Relaxed structures from a DFT study of an O vacancy holding one H in amorphous InGaZnO4 of low density (4.75 g/cm³)

They can include metastable forms and reference structures, such as a clean host or a free molecule. Learned potentials proposed many of the starting structures, and made any amorphous part.

A periodic cell (Ga24HIn24O95Zn24, charge +1), relaxed in HSE06:
168
Lattice="13.9776 0 0 0 13.9776 0 0 0 13.9776" pbc="T T T"
In 5.801 4.064 0.034
Zn 8.607 12.604 0.012
O 12.748 3.059 0.232
In 0.48 4.46 0.228
O 13.377 10.143 0.179
O 10.55 12.565 0.219
O 13.174 0.351 0.275
O 2.126 1.283 0.262
Zn 3.942 0.497 0.387
O 2.304 5.675 0.477
O 10.629 5.365 0.581
O 10.229 9.587 0.712
Ga 10.618 7.738 0.785
Ga 8.827 5.612 0.915
O 8.747 7.428 0.909
In 11.685 10.94 1.135
O 7.547 11.483 1.141
In 5.256 7.492 1.327
Zn 10.783 3.649 1.404
Ga 12.814 1.68 1.532
In 8.357 9.48 1.491
O 0.292 7.515 1.551
O 3.352 8.336 1.589
O 6.296 9.197 1.56
Ga 2.036 7.028 1.664
In 0.883 11.925 1.748
O 4.223 11.379 1.966
O 4.658 0.636 2.084
O 5.731 3.59 2.058
Ga 6.008 10.998 2.071
O 12.908 12.348 2.204
Zn 1.808 1.271 2.29
O 0.204 4.679 2.304
O 2.859 2.908 2.522
O 11.311 7.301 2.458
O 8.663 4.877 2.629
Ga 3.228 9.92 2.605
O 2.008 13.382 2.566
O 11.507 2.456 2.658
O 1.434 10.199 2.749
O 0.037 1.71 2.862
Ga 4.624 2.325 2.86
In 13.129 6.457 3.027
O 5.55 6.42 3.087
O 11.909 10.1 3.127
Zn 3.816 13.118 3.089
Zn 6.79 4.713 3.219
Ga 1.858 4.244 3.264
O 2.386 6.119 3.263
O 8.939 9.592 3.489
O 6.284 11.035 3.913
Ga 12.507 11.664 3.868
In 13.017 3.079 4.103
Ga 4.034 6.034 4.116
In 10.826 8.643 4.052
In 9.948 5.172 4.239
O 3.831 9.651 4.284
O 12.059 5.025 4.376
Zn 0.477 9.504 4.36
O 5.096 2.087 4.59
O 13.324 7.844 4.616
O 11.081 12.545 4.591
O 0.907 3.745 4.75
Ga 7.701 10.191 4.687
O 3.578 4.426 4.841
O 9.872 7.037 4.997
O 4.039 13 4.982
O 13.824 11.225 5.051
O 6.676 5.074 5.151
Zn 6.332 7.055 5.163
In 4.71 11.142 5.43
Zn 5.201 3.674 5.625
O 9.313 3.788 5.634
O 4.462 6.958 5.616
Zn 3.406 8.454 5.729
O 7.249 8.652 5.67
Zn 4.884 0.556 5.752
Zn 10.194 11.387 5.835
O 8.302 11.525 5.824
Zn 11.808 13.688 5.808
O 12.203 2.843 6.126
Zn 2.054 4.465 6.059
O 10.523 9.483 6.079
O 1.489 8.73 6.155
O 13.587 0.037 6.303
O 6.741 0.354 6.348
Zn 12.326 4.822 6.429
Zn 0.5 12.351 6.447
Zn 10.189 2.456 6.603
In 13.836 7.486 6.626
In 8.982 8.013 6.598
In 7.735 4.406 6.884
O 0.239 5.457 6.919
Ga 7.319 12.673 6.868
O 3.802 9.881 7.072
O 5.872 11.587 7.139
O 10.811 0.722 7.195
O 5.919 3.487 7.479
O 8.407 6.198 7.538
In 12.938 1.504 7.611
O 4.457 1.32 7.71
Ga 2.05 9.707 7.667
O 10.874 11.854 7.667
O 1.456 11.449 7.819
O 2.628 4.447 7.88
O 11.458 5.503 7.998
O 13.043 8.672 8.014
In 6.751 1.467 8.086
In 11.27 9.717 8.136
O 8.541 2.755 8.187
Zn 3.984 3.188 8.278
Ga 9.996 13.348 8.252
O 8.21 13.4 8.325
Ga 0.891 4.483 8.448
O 0.451 2.654 8.475
O 9.905 8.153 8.496
Zn 4.805 10.899 8.483
Ga 9.905 6.289 8.662
O 1.646 8.809 9.207
O 13.284 0.251 9.296
Ga 4.102 0.745 9.441
O 2.593 13.691 9.356
Ga 2.217 11.906 9.526
Ga 9.39 3.365 9.737
In 12 4.128 9.666
Zn 13.844 9.434 9.735
In 1.151 1.185 9.805
O 12.202 10.472 9.832
O 13.917 5.091 9.851
O 3.721 11.019 9.922
H 11.265 0.466 9.978
O 5.888 0.804 9.958
O 9.575 5.147 10.039
O 10.61 13.725 9.998
O 3.148 2.255 10.062
In 12.726 12.416 10.079
O 0.715 11.582 10.509
Zn 2.099 8.107 10.902
O 8.803 2.436 11.209
Zn 9.479 0.555 11.541
Zn 0.883 5.386 11.485
O 2.606 6.449 11.595
O 1.174 0.967 11.8
O 11.687 4.142 11.773
O 0.587 8.972 11.875
In 6.319 0.752 12.005
O 12.684 12.392 12.149
O 11.282 0.967 12.225
In 2.846 2.324 12.271
O 4.345 0.699 12.548
O 1.41 3.811 12.499
In 0.295 11.018 12.484
O 8.048 13.658 12.467
Ga 11.525 2.682 12.826
O 4.165 3.894 12.776
Zn 11.71 5.716 12.863
Ga 8.442 3.103 12.955
Ga 3.435 5.587 12.996
O 13.712 6.015 12.995
O 6.793 2.357 13.192
O 11.584 7.609 13.24
Ga 11.805 13.515 13.263
Ga 0.904 0.183 13.404
In 13.586 8.085 13.569
O 7.809 4.72 13.671
O 1.304 12.377 13.71
O 5.071 6.14 13.823
O 9.956 2.693 13.862

A periodic cell (Ga24HIn24O95Zn24, charge +1), relaxed in r2SCAN:
168
Lattice="13.9776 0 0 0 13.9776 0 0 0 13.9776" pbc="T T T"
O 13.203 0.337 0.248
O 2.151 1.344 0.231
O 12.805 3.049 0.22
In 0.573 4.402 0.199
O 13.467 10.243 0.249
O 10.535 12.617 0.243
Zn 3.972 0.524 0.332
O 2.387 5.653 0.46
O 10.694 5.353 0.553
O 10.276 9.608 0.672
Ga 10.662 7.763 0.755
Ga 8.879 5.601 0.885
O 8.796 7.424 0.857
In 11.69 11.004 1.138
O 7.575 11.501 1.095
In 5.311 7.489 1.34
Zn 10.899 3.658 1.375
Ga 12.845 1.636 1.514
In 8.404 9.497 1.466
Ga 2.082 7.009 1.644
O 0.348 7.546 1.581
O 3.391 8.321 1.552
O 6.346 9.2 1.577
In 0.859 11.844 1.633
O 4.242 11.365 1.925
O 4.657 0.621 2.04
O 5.737 3.592 2.035
Ga 6.035 11.016 2.031
O 12.927 12.426 2.184
Zn 1.84 1.234 2.251
O 0.244 4.655 2.269
O 11.343 7.303 2.425
O 2.002 13.336 2.434
O 2.858 2.896 2.49
O 11.527 2.421 2.628
O 8.666 4.903 2.61
Ga 3.259 9.9 2.577
O 1.47 10.187 2.742
O 0.078 1.669 2.838
Ga 4.625 2.314 2.811
In 13.166 6.435 2.989
Zn 3.79 13.089 3.016
O 5.557 6.414 3.116
O 11.931 10.171 3.13
Zn 6.801 4.695 3.194
Ga 1.865 4.219 3.266
O 2.374 6.118 3.265
O 8.978 9.58 3.482
O 6.304 11.057 3.877
Ga 12.533 11.766 3.857
In 10.924 8.642 4.048
In 13.022 2.995 4.08
Ga 4.014 6.033 4.124
In 9.98 5.16 4.205
O 3.916 9.582 4.235
O 12.104 4.998 4.316
Zn 0.471 9.537 4.315
O 5.061 2.071 4.548
O 13.265 7.888 4.57
Ga 7.681 10.139 4.643
O 11.109 12.635 4.589
O 0.887 3.718 4.746
O 3.538 4.412 4.83
O 3.986 12.99 4.914
O 9.979 7.016 5.014
O 13.843 11.254 5.029
O 6.684 5.035 5.125
Zn 6.329 7.013 5.112
In 4.704 11.14 5.378
Zn 5.171 3.649 5.582
O 9.337 3.75 5.595
O 4.467 6.911 5.65
O 7.24 8.599 5.632
Zn 10.118 11.4 5.631
Zn 4.85 0.53 5.697
Zn 3.437 8.434 5.702
O 8.248 11.46 5.823
Zn 2.023 4.48 6.046
O 10.474 9.528 6.037
O 12.233 2.862 6.109
O 1.521 8.752 6.077
O 6.728 0.38 6.214
Zn 11.796 13.376 6.164
O 13.594 0.036 6.258
Zn 12.476 4.823 6.296
Zn 0.553 12.385 6.402
Zn 10.193 2.405 6.519
In 13.833 7.556 6.58
In 8.99 7.989 6.562
In 7.724 4.336 6.849
Ga 7.297 12.706 6.772
O 0.339 5.54 6.855
O 3.831 9.878 7.04
O 5.821 11.668 7.097
O 10.821 0.807 7.312
O 5.844 3.484 7.426
O 8.503 6.112 7.506
O 10.864 12.01 7.465
In 12.935 1.503 7.563
Ga 2.073 9.722 7.612
O 4.445 1.261 7.658
O 1.487 11.466 7.749
O 2.501 4.25 7.877
O 11.697 5.495 7.912
O 13.091 8.878 7.866
In 6.753 1.412 8.035
In 11.259 9.814 8.027
O 8.465 2.778 8.214
Zn 4.009 3.155 8.21
O 8.138 13.484 8.239
Ga 9.938 13.395 8.339
O 10.042 8.069 8.403
Zn 4.731 11.038 8.438
Ga 0.844 4.661 8.482
Ga 10.063 6.208 8.499
O 13.792 3.05 8.829
O 13.375 0.286 9.202
O 1.612 8.872 9.173
O 2.492 13.768 9.311
Ga 4.049 0.74 9.403
Zn 13.861 9.73 9.544
Ga 2.13 11.983 9.476
O 12.13 10.584 9.726
In 1.077 1.314 9.83
In 12.185 4.517 9.764
O 10.026 4.892 9.811
O 5.836 0.832 9.93
Ga 8.564 3.699 9.901
O 0.074 5.561 9.857
O 3.663 11.132 9.882
O 3.072 2.288 9.991
O 10.512 13.42 10.04
In 12.474 12.596 10.126
H 7.234 4.464 10.15
O 0.598 11.591 10.399
Zn 2.067 8.178 10.872
O 8.903 2.444 11.233
Zn 9.595 0.53 11.339
Zn 1.008 5.533 11.529
O 2.71 6.566 11.608
O 1.169 1.006 11.802
O 11.9 4.123 11.758
In 6.359 0.744 11.961
O 0.689 9.018 11.973
O 11.376 0.96 12.148
In 2.874 2.358 12.238
O 12.65 12.359 12.179
O 1.413 3.839 12.381
In 0.308 11.056 12.42
O 8.125 13.717 12.413
O 4.355 0.728 12.493
O 4.207 3.934 12.726
Ga 11.605 2.644 12.787
Zn 11.849 5.701 12.93
Ga 8.507 2.983 12.999
Ga 3.537 5.654 12.979
O 13.805 6.043 13.049
O 6.825 2.298 13.242
O 11.666 7.617 13.232
Ga 11.793 13.533 13.258
Ga 0.938 0.202 13.398
In 13.661 8.146 13.618
O 1.37 12.4 13.622
O 7.892 4.657 13.654
O 5.176 6.149 13.811
O 10.065 2.662 13.865
Zn 8.607 12.65 13.929
In 5.859 4.051 13.974

A periodic cell (Ga24HIn24O95Zn24, charge +1), relaxed in HSE06:
168
Lattice="13.9776 0 0 0 13.9776 0 0 0 13.9776" pbc="T T T"
O 2.154 1.323 0.234
O 12.798 3.059 0.212
In 0.556 4.436 0.193
O 13.419 10.229 0.216
O 10.544 12.598 0.233
O 13.196 0.346 0.258
Zn 3.963 0.502 0.33
O 2.376 5.679 0.437
O 10.692 5.359 0.555
Ga 10.659 7.769 0.745
O 10.262 9.608 0.678
Ga 8.883 5.605 0.885
O 8.799 7.424 0.854
In 11.686 10.989 1.134
O 7.569 11.49 1.091
In 5.304 7.484 1.326
Zn 10.876 3.651 1.373
In 8.391 9.491 1.448
Ga 12.847 1.66 1.506
O 6.339 9.192 1.532
Ga 2.082 7.016 1.635
O 0.348 7.54 1.566
O 3.4 8.32 1.575
In 0.866 11.877 1.653
O 4.249 11.366 1.914
O 4.661 0.627 2.036
O 5.746 3.59 2.024
Ga 6.034 10.998 2.021
O 12.927 12.397 2.18
Zn 1.845 1.245 2.256
O 0.245 4.685 2.256
O 11.356 7.332 2.416
O 2.868 2.905 2.501
O 2.011 13.346 2.462
O 11.538 2.432 2.632
O 8.693 4.903 2.614
Ga 3.254 9.916 2.567
O 1.463 10.194 2.7
O 0.082 1.701 2.824
Ga 4.635 2.316 2.805
In 13.16 6.453 2.985
Zn 3.807 13.096 3.022
O 5.568 6.407 3.091
O 11.891 10.178 3.137
Ga 1.864 4.232 3.249
Zn 6.819 4.687 3.186
O 2.399 6.11 3.239
O 8.945 9.565 3.463
O 6.281 11.008 3.869
Ga 12.525 11.759 3.854
In 10.87 8.654 4.021
In 13.031 3.018 4.063
Ga 4.033 6.026 4.1
In 9.972 5.156 4.228
O 12.089 5.003 4.311
Zn 0.485 9.54 4.295
O 3.85 9.652 4.251
O 5.07 2.081 4.54
O 13.321 7.876 4.562
Ga 7.675 10.135 4.645
O 11.125 12.635 4.604
O 0.882 3.755 4.728
O 3.546 4.428 4.836
O 4.008 12.996 4.923
O 9.967 7.022 4.994
O 13.858 11.257 5.004
O 6.708 5.031 5.123
Zn 6.341 7.003 5.122
In 4.712 11.154 5.393
Zn 5.179 3.66 5.576
O 9.332 3.736 5.596
O 4.475 6.928 5.61
O 7.262 8.593 5.64
Zn 10.102 11.411 5.639
Zn 4.854 0.551 5.703
Zn 3.452 8.45 5.691
O 8.231 11.496 5.779
Zn 2.025 4.487 6.04
O 10.455 9.527 6.031
O 12.264 2.838 6.084
O 1.543 8.755 6.104
Zn 11.82 13.353 6.185
O 13.615 0.011 6.302
O 6.719 0.392 6.254
Zn 12.484 4.808 6.298
Zn 10.255 2.381 6.432
Zn 0.594 12.361 6.388
In 13.864 7.57 6.566
In 9 7.974 6.56
Ga 7.297 12.714 6.783
In 7.724 4.321 6.859
O 0.32 5.553 6.863
O 3.865 9.86 7.053
O 5.834 11.66 7.104
O 10.84 0.809 7.307
O 5.83 3.5 7.423
O 8.511 6.098 7.49
O 10.85 12.004 7.461
In 12.948 1.489 7.569
Ga 2.115 9.71 7.633
O 4.434 1.277 7.684
O 13.071 8.853 7.85
O 1.518 11.451 7.76
O 2.471 4.237 7.874
O 11.659 5.435 7.917
In 11.254 9.799 8.015
In 6.734 1.429 8.057
Zn 3.999 3.171 8.226
O 8.15 13.479 8.238
O 8.401 2.801 8.259
Ga 9.945 13.397 8.336
O 10.04 8.06 8.394
Ga 0.816 4.644 8.474
Ga 10.052 6.198 8.51
Zn 4.778 10.979 8.46
O 13.768 3.035 8.815
O 13.382 0.279 9.216
O 1.617 8.864 9.178
Ga 4.047 0.748 9.423
O 2.513 13.741 9.362
Zn 13.868 9.745 9.498
Ga 2.154 11.954 9.497
O 12.136 10.602 9.684
In 1.083 1.273 9.848
In 12.166 4.506 9.767
O 10.009 4.912 9.837
O 5.833 0.835 9.942
Ga 8.542 3.723 9.931
O 0.054 5.524 9.858
O 3.68 11.09 9.887
O 3.046 2.274 10.007
O 10.525 13.432 10.033
In 12.472 12.595 10.132
H 7.224 4.511 10.22
O 0.614 11.566 10.41
Zn 2.094 8.203 10.896
O 8.895 2.455 11.245
Zn 9.585 0.531 11.338
Zn 1.009 5.526 11.522
O 2.718 6.552 11.586
O 11.881 4.113 11.749
O 1.155 1.027 11.82
In 6.352 0.748 11.968
O 0.747 9.024 12.035
O 11.354 0.957 12.176
O 12.677 12.382 12.171
In 2.866 2.359 12.252
O 1.427 3.849 12.412
In 0.309 11.05 12.431
O 8.104 13.714 12.409
O 4.358 0.734 12.495
O 4.204 3.927 12.736
Ga 11.59 2.646 12.79
Zn 11.833 5.704 12.919
Ga 8.493 2.99 13.002
Ga 3.533 5.648 12.966
O 13.79 6.049 13.033
O 6.815 2.306 13.234
O 11.664 7.623 13.228
Ga 11.799 13.528 13.263
Ga 0.927 0.202 13.402
In 13.653 8.146 13.614
O 1.347 12.4 13.64
O 7.883 4.655 13.674
O 5.166 6.147 13.807
O 10.05 2.669 13.865
Zn 8.609 12.644 13.923
In 5.854 4.053 13.97
